Relaxed structures from a DFT study of interstitial Ni at the P core of the 30° Shockley partial in GaP (F-43m)

They can include metastable forms and reference structures, such as a clean host or a free molecule. Learned potentials proposed many of the starting structures, and made any amorphous part.

The defect in the dipole's cell (Ga288NiP288, charge -2), relaxed in r2SCAN:
577
Lattice="20.6184 -18.908 0.9328 19.5518 18.908 -0.8187 0 0 15.4207" pbc="T T T"
P 12.016 9.046 -0.352
Ga 27.627 9.86 -0.268
P 16.529 5.893 -0.18
Ga 25.441 6.683 -0.196
P 18.74 9.034 -0.158
P 25.416 9.042 -0.196
Ga 14.259 9.821 -0.228
P 14.286 12.19 -0.201
Ga 16.575 3.529 -0.115
Ga 23.283 3.533 -0.095
P 23.224 5.892 -0.146
Ga 18.757 6.671 -0.147
Ga 20.967 9.818 -0.15
P 20.976 12.18 -0.114
Ga 16.528 12.969 -0.127
Ga 23.201 12.971 -0.136
P 23.238 15.332 -0.064
P 16.591 15.33 -0.042
Ga 18.834 16.131 -0.014
Ga 14.518 0.387 0.06
Ga 25.827 -2.747 0.225
P 12.322 -0.359 0.219
Ga 12.467 -2.706 0.262
P 30.426 -3.449 0.384
Ga 10.292 -5.92 0.486
Ga 30.409 -5.837 0.475
P 10.274 -3.574 0.523
P 8.07 -6.705 0.587
Ga 5.908 -2.773 0.711
Ga 9.693 -0.28 0.711
Ga 32.693 -2.702 0.825
P 6.045 -0.405 0.856
Ga 3.856 0.403 0.93
P 39.632 -0.409 1.063
Ga 37.434 0.396 1.119
P 32.865 -0.355 1.228
P 4.072 2.765 1.154
Ga 6.345 3.529 1.223
P 6.394 5.901 1.312
Ga 33.163 3.606 1.441
P 33.201 5.954 1.476
Ga 8.654 6.657 1.486
P 10.964 2.553 1.626
P 30.951 2.889 1.608
P 13.152 5.872 1.647
Ga 28.758 6.74 1.611
P 28.744 9.084 1.634
Ga 10.895 9.857 1.551
Ga 13.128 3.477 1.719
P 26.56 5.906 1.723
Ga 15.38 6.665 1.731
P 15.383 9.034 1.711
Ga 24.296 9.812 1.741
P 17.718 2.743 1.831
P 24.405 2.748 1.835
Ga 19.936 3.525 1.843
Ga 26.613 3.543 1.774
P 19.881 5.885 1.787
Ga 22.102 6.668 1.781
P 22.076 9.027 1.774
Ga 17.617 9.817 1.766
P 17.637 12.181 1.803
P 24.29 12.165 1.778
Ga 19.868 12.97 1.823
P 28.887 -0.39 1.878
Ga 24.533 0.389 1.931
P 19.921 15.332 1.904
Ga 22.153 16.135 1.889
P 15.641 -0.397 2.009
P 22.325 -0.404 1.965
Ga 17.841 0.384 1.97
P 18.009 -16.143 2.121
Ga 20.235 -15.347 2.09
P 20.234 -3.544 2.099
Ga 22.455 -2.761 2.103
Ga 15.754 -2.749 2.118
Ni 11.288 0.361 2.064
P 20.299 -12.985 2.163
Ga 15.865 -12.179 2.22
Ga 22.533 -12.2 2.173
P 15.869 -9.825 2.242
P 22.553 -9.836 2.199
Ga 24.791 -9.056 2.241
Ga 18.089 -9.041 2.2
P 18.068 -6.685 2.181
P 24.78 -6.692 2.214
Ga 20.29 -5.902 2.166
P 13.551 -3.542 2.198
P 26.974 -3.536 2.193
Ga 29.205 -2.709 2.235
Ga 30.938 0.63 2.239
Ga 13.609 -5.889 2.253
Ga 27.016 -5.899 2.283
P 29.28 -9.864 2.381
Ga 11.417 -9.052 2.362
P 11.402 -6.705 2.391
P 31.533 -6.667 2.437
Ga 6.952 -5.955 2.539
Ga 9.14 -2.815 2.531
Ga 33.785 -5.913 2.648
P 6.945 -3.617 2.615
P 33.837 -3.549 2.734
Ga 36.103 -2.779 2.826
Ga 7.18 0.37 2.84
P 2.746 -0.403 2.851
Ga 0.546 0.4 2.906
P 9.3 -0.529 2.976
P 36.332 -0.419 3.028
Ga 34.141 0.362 3.126
P 7.469 2.726 3.155
P 34.247 2.753 3.325
Ga 9.791 3.415 3.417
P 9.765 5.831 3.445
Ga 32.096 6.73 3.421
Ga 29.885 3.7 3.546
P 29.858 6.023 3.539
Ga 12.001 6.652 3.541
P 12.013 9.04 3.504
Ga 14.253 9.822 3.626
Ga 27.631 9.834 3.585
P 14.341 2.716 3.674
P 27.727 2.759 3.694
Ga 16.558 3.515 3.734
P 16.523 5.881 3.671
P 23.227 5.889 3.706
Ga 18.75 6.664 3.707
Ga 25.443 6.681 3.657
P 18.736 9.027 3.696
P 25.415 9.036 3.657
Ga 20.963 9.814 3.705
P 14.277 12.193 3.656
P 20.972 12.175 3.742
Ga 16.519 12.969 3.732
Ga 23.196 12.966 3.721
Ga 27.801 0.375 3.821
P 21.073 2.742 3.778
Ga 23.284 3.529 3.757
P 16.574 15.332 3.823
P 23.229 15.327 3.801
Ga 18.814 16.131 3.844
P 12.277 -0.394 3.898
P 19.002 -0.402 3.894
P 25.607 -0.405 3.896
Ga 14.475 0.351 3.935
Ga 21.204 0.384 3.88
P 21.333 -16.14 4.01
Ga 23.577 -15.348 4.02
P 16.897 -3.547 4.042
Ga 19.106 -2.758 4.015
Ga 16.903 -15.349 4.065
P 16.963 -12.985 4.131
P 23.645 -12.983 4.101
Ga 19.186 -12.196 4.098
P 19.202 -9.834 4.123
Ga 21.43 -9.05 4.122
P 21.414 -6.69 4.102
Ga 16.95 -5.9 4.109
Ga 23.644 -5.91 4.127
P 23.589 -3.551 4.053
Ga 25.817 -2.756 4.086
Ga 12.459 -2.709 4.138
Ga 25.894 -12.208 4.163
P 25.918 -9.836 4.182
Ga 14.758 -9.042 4.179
P 14.737 -6.692 4.163
P 28.172 -6.668 4.236
P 30.439 -3.445 4.235
P 12.544 -9.837 4.261
Ga 28.164 -9.049 4.284
Ga 30.413 -5.835 4.328
P 8.072 -6.73 4.441
Ga 10.297 -5.955 4.355
P 10.287 -3.62 4.396
Ga 5.898 -2.784 4.574
Ga 32.728 -2.733 4.666
P 6.026 -0.418 4.735
Ga 31.005 0.627 4.719
Ga 3.847 0.405 4.806
P 39.581 -0.406 4.928
Ga 37.38 0.397 4.998
P 4.069 2.767 5.013
P 33.053 -0.412 5.072
Ga 6.341 3.537 5.066
P 6.388 5.905 5.169
Ga 33.184 3.61 5.274
P 33.208 5.955 5.329
Ga 8.648 6.657 5.331
P 30.986 2.872 5.424
Ga 10.893 9.857 5.404
P 10.935 2.647 5.458
P 13.143 5.86 5.499
Ga 28.754 6.736 5.493
P 28.745 9.075 5.501
Ga 13.177 3.477 5.56
Ga 26.604 3.543 5.61
P 19.884 5.886 5.64
P 26.555 5.904 5.579
Ga 15.38 6.654 5.58
Ga 22.105 6.668 5.633
P 15.377 9.025 5.563
P 22.077 9.026 5.628
Ga 17.613 9.808 5.619
Ga 24.298 9.808 5.595
P 24.291 12.162 5.633
P 29.062 -0.34 5.724
P 17.728 2.742 5.677
P 24.399 2.746 5.691
Ga 19.944 3.526 5.694
P 17.632 12.172 5.655
Ga 19.862 12.964 5.676
Ga 22.132 16.133 5.741
P 15.712 -0.416 5.829
P 22.307 -0.407 5.832
Ga 17.893 0.385 5.812
Ga 24.505 0.387 5.81
P 19.908 15.326 5.756
Ga 20.223 -15.344 5.947
Ga 11.206 0.304 5.895
P 17.994 -16.142 5.98
P 20.293 -12.982 6.019
Ga 22.528 -12.194 6.028
P 18.069 -6.688 6.038
Ga 20.29 -5.904 6.023
P 13.592 -3.578 6.032
P 20.233 -3.547 5.957
P 26.995 -3.518 6.045
Ga 15.789 -2.766 5.972
Ga 22.453 -2.763 5.96
Ga 15.87 -12.179 6.073
P 15.871 -9.826 6.098
P 22.552 -9.831 6.054
Ga 18.091 -9.043 6.056
Ga 24.791 -9.05 6.098
P 24.786 -6.683 6.07
Ga 13.63 -5.924 6.103
Ga 27.025 -5.886 6.137
Ga 29.232 -2.677 6.083
P 29.278 -9.864 6.239
Ga 11.432 -9.103 6.21
P 11.435 -6.773 6.223
P 31.529 -6.666 6.294
Ga 6.956 -5.968 6.386
Ga 9.179 -2.9 6.37
Ga 33.779 -5.911 6.512
P 6.956 -3.625 6.468
P 33.822 -3.546 6.612
Ga 36.083 -2.766 6.692
P 2.701 -0.404 6.693
Ga 0.519 0.405 6.748
Ga 7.079 0.388 6.701
P 36.259 -0.401 6.921
P 9.171 -0.603 7.027
Ga 34.051 0.423 7.045
P 7.459 2.726 7.01
P 34.231 2.788 7.193
Ga 9.772 3.437 7.306
P 9.764 5.834 7.299
Ga 32.096 6.711 7.283
Ga 29.891 3.591 7.383
P 29.874 5.947 7.388
Ga 12.007 6.651 7.397
P 12.012 9.037 7.357
Ga 27.625 9.832 7.44
P 14.37 2.729 7.53
P 27.707 2.773 7.541
P 16.53 5.888 7.524
Ga 25.44 6.674 7.514
P 25.413 9.03 7.513
Ga 14.255 9.816 7.479
P 14.28 12.185 7.509
Ga 27.877 0.42 7.617
P 21.074 2.741 7.635
Ga 16.591 3.526 7.583
Ga 23.286 3.53 7.614
P 23.223 5.889 7.563
Ga 18.758 6.668 7.56
P 18.737 9.03 7.551
Ga 20.964 9.813 7.56
P 20.968 12.174 7.596
Ga 16.521 12.965 7.584
Ga 23.191 12.961 7.571
P 23.212 15.32 7.646
P 25.664 -0.393 7.726
Ga 14.624 0.378 7.735
Ga 21.199 0.383 7.75
P 16.579 15.327 7.67
Ga 18.817 16.13 7.699
P 12.466 -0.455 7.78
P 18.999 -0.404 7.764
P 21.327 -16.137 7.864
Ga 16.899 -15.343 7.927
Ga 23.571 -15.34 7.873
P 16.905 -3.555 7.907
P 23.597 -3.544 7.907
Ga 19.113 -2.761 7.876
Ga 25.826 -2.747 7.935
P 16.96 -12.981 7.99
P 23.64 -12.978 7.956
Ga 19.184 -12.194 7.956
Ga 25.89 -12.209 8.021
P 19.202 -9.833 7.981
P 25.916 -9.837 8.04
Ga 14.757 -9.056 8.039
Ga 21.431 -9.048 7.979
P 14.74 -6.705 8.027
P 21.417 -6.687 7.958
Ga 16.954 -5.909 7.97
Ga 23.648 -5.904 7.982
Ga 12.507 -2.812 7.968
P 12.541 -9.851 8.132
Ga 28.161 -9.05 8.14
P 28.167 -6.669 8.093
P 30.424 -3.448 8.095
Ga 10.325 -6.061 8.168
Ga 30.407 -5.836 8.185
P 10.355 -3.751 8.174
P 8.074 -6.738 8.29
Ga 5.872 -2.789 8.409
Ga 32.692 -2.701 8.535
P 5.902 -0.415 8.558
Ga 3.754 0.422 8.65
P 39.599 -0.409 8.781
Ga 37.41 0.398 8.834
P 32.867 -0.355 8.94
P 4.058 2.772 8.869
Ga 6.342 3.529 8.932
P 6.387 5.898 9.027
Ga 33.163 3.604 9.158
P 33.201 5.951 9.199
Ga 8.647 6.652 9.194
P 9.214 -0.609 9.32
P 10.989 2.693 9.31
P 30.951 2.888 9.321
Ga 28.759 6.731 9.323
P 28.746 9.074 9.346
Ga 10.894 9.854 9.259
Ga 13.22 3.516 9.421
P 13.162 5.885 9.354
P 26.559 5.902 9.434
Ga 15.398 6.669 9.438
P 15.384 9.035 9.421
Ga 24.302 9.815 9.449
P 17.73 2.745 9.537
P 24.405 2.747 9.547
Ga 26.613 3.541 9.486
P 19.885 5.888 9.496
Ga 22.107 6.671 9.491
P 22.081 9.03 9.483
Ga 17.618 9.816 9.476
P 17.633 12.179 9.513
P 24.299 12.171 9.481
Ga 19.864 12.967 9.533
P 28.887 -0.39 9.59
Ga 11.323 0.364 9.63
Ga 24.537 0.388 9.646
Ga 19.948 3.528 9.551
P 19.909 15.328 9.615
Ga 22.136 16.13 9.597
P 15.691 -0.408 9.701
P 22.329 -0.404 9.684
Ga 17.885 0.388 9.679
P 18 -16.141 9.834
Ga 20.224 -15.342 9.803
P 20.24 -3.546 9.816
Ga 15.792 -2.766 9.829
Ga 22.46 -2.761 9.817
P 20.292 -12.981 9.876
Ga 15.865 -12.183 9.935
Ga 22.526 -12.195 9.886
P 22.549 -9.833 9.911
Ga 18.091 -9.045 9.915
P 18.072 -6.689 9.899
P 24.778 -6.689 9.927
Ga 20.293 -5.904 9.881
P 13.594 -3.579 9.906
P 26.973 -3.535 9.904
Ga 29.204 -2.709 9.946
P 15.871 -9.83 9.959
Ga 24.787 -9.053 9.955
Ga 13.628 -5.931 9.963
Ga 27.015 -5.897 9.994
Ga 9.204 -2.891 10.02
Ga 30.939 0.63 9.952
P 29.279 -9.869 10.092
Ga 11.428 -9.089 10.081
P 11.424 -6.751 10.102
P 31.531 -6.669 10.147
Ga 6.965 -5.954 10.231
P 6.979 -3.604 10.286
Ga 33.783 -5.914 10.359
P 33.834 -3.55 10.445
Ga 7.216 0.381 10.36
Ga 36.098 -2.78 10.54
P 2.688 -0.408 10.563
Ga 0.504 0.405 10.624
P 36.328 -0.42 10.749
Ga 34.138 0.361 10.843
P 7.513 2.704 10.85
P 34.245 2.751 11.041
Ga 32.095 6.735 11.146
Ga 9.809 3.439 11.184
P 9.777 5.835 11.153
P 12.015 9.043 11.213
Ga 29.885 3.702 11.26
P 29.858 6.025 11.254
Ga 12.017 6.659 11.259
Ga 14.257 9.824 11.337
Ga 27.634 9.841 11.292
P 14.365 2.742 11.394
P 27.727 2.76 11.407
Ga 16.591 3.527 11.446
P 16.532 5.89 11.383
P 23.229 5.892 11.417
Ga 18.761 6.67 11.417
Ga 25.445 6.685 11.367
P 18.742 9.033 11.406
P 25.418 9.042 11.367
Ga 20.969 9.818 11.415
P 14.278 12.195 11.367
P 20.979 12.18 11.449
Ga 16.521 12.969 11.444
Ga 23.204 12.97 11.424
Ga 27.802 0.377 11.535
P 21.073 2.744 11.491
Ga 23.285 3.531 11.468
P 16.575 15.332 11.535
P 23.247 15.331 11.493
P 12.343 -0.434 11.609
P 18.998 -0.4 11.62
P 25.609 -0.403 11.611
Ga 14.543 0.386 11.592
Ga 21.203 0.386 11.599
Ga 18.816 16.131 11.559
P 21.326 -16.137 11.721
Ga 23.571 -15.341 11.734
Ga 19.112 -2.758 11.732
Ga 16.9 -15.348 11.78
P 16.962 -12.985 11.847
P 23.641 -12.979 11.814
Ga 19.185 -12.196 11.813
P 19.202 -9.834 11.839
Ga 21.429 -9.05 11.837
P 21.414 -6.69 11.817
Ga 16.952 -5.902 11.826
Ga 23.645 -5.908 11.84
P 16.902 -3.547 11.765
P 23.591 -3.549 11.767
Ga 12.471 -2.787 11.82
Ga 25.818 -2.754 11.799
Ga 25.89 -12.208 11.878
P 25.917 -9.836 11.893
Ga 14.759 -9.046 11.897
P 14.738 -6.696 11.889
P 28.171 -6.668 11.946
P 30.438 -3.445 11.945
P 12.542 -9.829 11.997
Ga 28.163 -9.05 11.995
Ga 10.288 -5.931 12.013
Ga 30.412 -5.835 12.038
P 10.264 -3.571 11.998
P 8.071 -6.718 12.143
Ga 5.921 -2.779 12.252
P 6.081 -0.408 12.32
Ga 32.727 -2.735 12.379
Ga 3.875 0.403 12.447
Ga 31.005 0.627 12.433
P 39.58 -0.408 12.656
Ga 37.38 0.396 12.72
P 4.086 2.762 12.711
P 33.051 -0.414 12.788
Ga 6.364 3.519 12.78
P 6.399 5.893 12.87
Ga 33.183 3.611 12.989
P 33.209 5.958 13.047
P 30.986 2.872 13.137
Ga 8.655 6.654 13.052
Ga 10.895 9.858 13.116
P 10.979 2.702 13.194
P 13.16 5.89 13.216
Ga 28.755 6.75 13.205
P 28.742 9.094 13.214
Ga 13.21 3.52 13.294
Ga 26.605 3.549 13.322
P 26.556 5.912 13.29
Ga 15.396 6.671 13.297
Ga 22.107 6.671 13.345
P 15.386 9.038 13.275
P 22.08 9.03 13.339
Ga 17.622 9.817 13.331
Ga 24.301 9.815 13.306
P 24.294 12.17 13.34
P 29.063 -0.34 13.436
P 17.723 2.746 13.397
P 24.399 2.75 13.403
Ga 19.943 3.527 13.408
P 19.885 5.888 13.353
P 17.642 12.18 13.365
Ga 19.874 12.97 13.386
Ga 22.162 16.136 13.445
P 22.304 -0.405 13.548
Ga 17.851 0.387 13.524
Ga 24.503 0.39 13.523
P 19.93 15.332 13.463
P 15.644 -0.398 13.55
Ga 11.351 0.378 13.562
P 17.996 -16.143 13.692
Ga 20.224 -15.345 13.661
P 20.294 -12.983 13.732
Ga 22.528 -12.195 13.744
Ga 20.289 -5.902 13.737
P 20.232 -3.545 13.674
Ga 15.767 -2.753 13.677
Ga 22.452 -2.762 13.674
Ga 15.87 -12.176 13.788
P 15.871 -9.823 13.816
P 22.553 -9.832 13.767
Ga 18.091 -9.041 13.771
Ga 24.792 -9.05 13.81
P 18.068 -6.685 13.756
P 24.788 -6.684 13.781
Ga 13.613 -5.903 13.814
Ga 27.026 -5.886 13.848
P 13.566 -3.554 13.757
P 26.996 -3.519 13.757
Ga 29.233 -2.678 13.794
P 29.281 -9.867 13.944
Ga 11.413 -9.038 13.928
P 11.393 -6.684 13.942
P 9.176 -0.541 13.942
P 31.53 -6.666 14.004
Ga 9.177 -2.893 13.998
Ga 6.957 -5.953 14.094
Ga 33.78 -5.911 14.224
P 6.959 -3.608 14.162
P 33.825 -3.546 14.323
Ga 7.073 0.432 14.319
Ga 36.086 -2.768 14.405
P 2.776 -0.402 14.385
Ga 0.572 0.4 14.452
P 36.262 -0.403 14.638
P 7.497 2.742 14.724
Ga 34.054 0.421 14.759
P 34.234 2.786 14.904
P 9.772 5.842 15.008
Ga 32.089 6.733 14.99
Ga 9.84 3.443 15.119
Ga 29.891 3.598 15.093
P 29.873 5.956 15.097
Ga 12.01 6.662 15.123
Ga 27.877 0.423 15.327
P 14.356 2.745 15.26
P 21.069 2.743 15.348
P 27.708 2.776 15.251
P 25.666 -0.392 15.436
P 18.969 -0.4 15.473
Ga 21.177 0.384 15.457
P 21.342 -16.14 15.569
Ga 23.586 -15.35 15.581
Ga 16.902 -15.344 15.639
P 16.882 -3.54 15.616
P 23.598 -3.544 15.618
Ga 19.095 -2.756 15.585
P 16.963 -12.982 15.701
P 23.649 -12.986 15.663
Ga 19.186 -12.194 15.668
Ga 25.899 -12.215 15.728
P 19.204 -9.833 15.692
P 25.92 -9.842 15.745
Ga 14.75 -9.038 15.75
Ga 21.432 -9.048 15.691
P 14.723 -6.684 15.739
P 21.418 -6.688 15.669
Ga 16.94 -5.896 15.678
Ga 23.649 -5.905 15.692
P 12.53 -9.821 15.836
Ga 28.164 -9.052 15.849
P 28.169 -6.671 15.802
